Relaxed surfaces of Pd2Ca2Ge (Cmce)

Miller indices refer to the conventional cell with roughly a = 5.7 Å, b = 9.9 Å, c = 7.5 Å. A slab's termination, or an adsorbate's site, needn't be the most stable one. Unless it was free, the lattice is the bulk crystal's, which may come from another functional.

A (131) slab (16 Ca, 8 Ge and 16 Pd atoms), relaxed in RPBE:
40
Lattice="9.7218 0 0 -4.5682 8.6603 0 0 0 24.5743" pbc="T T F"
Pd 8.012 0.008 7.767
Pd 4.075 1.456 7.868
Ca -0.041 5.136 7.987
Ca 5.467 6.406 8.015
Ge 3.495 3.826 8.405
Ge 1.011 8.14 8.434
Ca 1.059 1.326 8.453
Ca 6.683 2.616 8.511
Pd 2.545 6.134 8.817
Pd -1.433 7.604 8.915
Pd 1.702 3.738 10.223
Pd -2.248 5.144 10.151
Ca 3.9 1.419 10.725
Ca 3.377 8.635 10.661
Ge -0.704 3.24 10.879
Ge -3.029 7.53 10.891
Ca 4.468 5.003 11.232
Ca 0.423 6.466 11.219
Pd 0.854 1.269 11.53
Pd 6.661 2.715 11.66
Pd 5.132 7.467 12.914
Pd 5.786 0.252 13.044
Ca -2.397 5.179 13.342
Ca 1.648 3.715 13.356
Ge 5.1 2.651 13.683
Ge 2.774 6.941 13.695
Ca 2.739 0.102 13.849
Ca 8.415 1.546 13.914
Pd 4.319 5.038 14.423
Pd 0.369 6.443 14.352
Pd 3.504 2.578 15.66
Pd -0.474 4.048 15.757
Ca 5.58 0.195 16.122
Ge 1.06 2.041 16.14
Ca 5.11 7.565 16.063
Ge -1.424 6.355 16.169
Ca 6.326 3.775 16.559
Ca 2.112 5.046 16.587
Pd 2.564 0.066 16.706
Pd 8.349 1.513 16.807

A (131) slab with H added as an adsorbate (16 Ca, 8 Ge, 1 H and 16 Pd atoms), relaxed in RPBE with the first 20 atoms held:
41
Lattice="9.7218 0 0 -4.5682 8.6603 0 0 0 24.5743" pbc="T T F"
Pd 8.012 0.008 6.517
Pd 4.075 1.456 6.618
Ca -0.041 5.136 6.737
Ca 5.467 6.406 6.765
Ca 1.059 1.326 7.203
Ge 3.495 3.826 7.155
Ge 1.011 8.14 7.184
Ca 6.683 2.616 7.261
Pd 2.545 6.134 7.567
Pd -1.433 7.604 7.665
Pd -2.248 5.144 8.901
Pd 1.702 3.738 8.973
Ca 3.377 8.635 9.411
Ca 3.9 1.419 9.475
Ge -0.704 3.24 9.629
Ge -3.029 7.53 9.641
Ca 4.468 5.003 9.982
Ca 0.423 6.466 9.969
Pd 0.854 1.269 10.28
Pd 6.661 2.715 10.41
Pd 5.122 7.463 11.651
Pd 5.789 0.259 11.799
Ca 1.648 3.706 12.104
Ca -2.405 5.167 12.101
Ge 5.156 2.667 12.478
Ca 2.729 0.089 12.576
Ge 2.804 7.028 12.615
Ca 8.417 1.558 12.666
Pd 0.369 6.435 13.076
Pd 4.296 5.033 13.171
Pd 3.43 2.566 14.35
Pd -0.464 4.052 14.465
Ca 5.147 7.551 14.821
Ca 5.535 0.209 14.853
Ge 1.015 2.006 14.913
Ge -1.423 6.336 14.913
Ca 6.297 3.74 15.324
Ca 2.087 5.022 15.329
Pd 2.587 0.049 15.439
Pd 8.367 1.572 15.637
H 6.769 1.555 16.275

A (131) slab with H added as an adsorbate (16 Ca, 8 Ge, 1 H and 16 Pd atoms), relaxed in RPBE with the first 20 atoms held:
41
Lattice="9.7218 0 0 -4.5682 8.6603 0 0 0 24.5743" pbc="T T F"
Pd 8.012 0.008 6.517
Pd 4.075 1.456 6.618
Ca -0.041 5.136 6.737
Ca 5.467 6.406 6.765
Ca 1.059 1.326 7.203
Ge 3.495 3.826 7.155
Ge 1.011 8.14 7.184
Ca 6.683 2.616 7.261
Pd 2.545 6.134 7.567
Pd -1.433 7.604 7.665
Pd -2.248 5.144 8.901
Pd 1.702 3.738 8.973
Ca 3.377 8.635 9.411
Ca 3.9 1.419 9.475
Ge -0.704 3.24 9.629
Ge -3.029 7.53 9.641
Ca 4.468 5.003 9.982
Ca 0.423 6.466 9.969
Pd 0.854 1.269 10.28
Pd 6.661 2.715 10.41
Pd 5.135 7.472 11.662
Pd 5.781 0.262 11.8
Ca 1.646 3.721 12.095
Ca -2.4 5.176 12.107
Ge 2.764 6.94 12.407
Ge 5.124 2.66 12.464
Ca 2.72 0.108 12.595
Ca 8.417 1.559 12.64
Pd 0.378 6.435 13.117
Pd 4.307 5.055 13.18
Pd 3.493 2.589 14.406
Pd -0.522 4.037 14.514
Ge 1.05 2.051 14.844
Ca 5.072 7.585 14.82
Ca 5.552 0.201 14.859
Ge -1.4 6.366 14.939
Ca 6.287 3.801 15.316
Ca 2.069 5.022 15.34
Pd 2.55 0.067 15.445
Pd 8.354 1.532 15.562
H 7.645 0.046 16.015
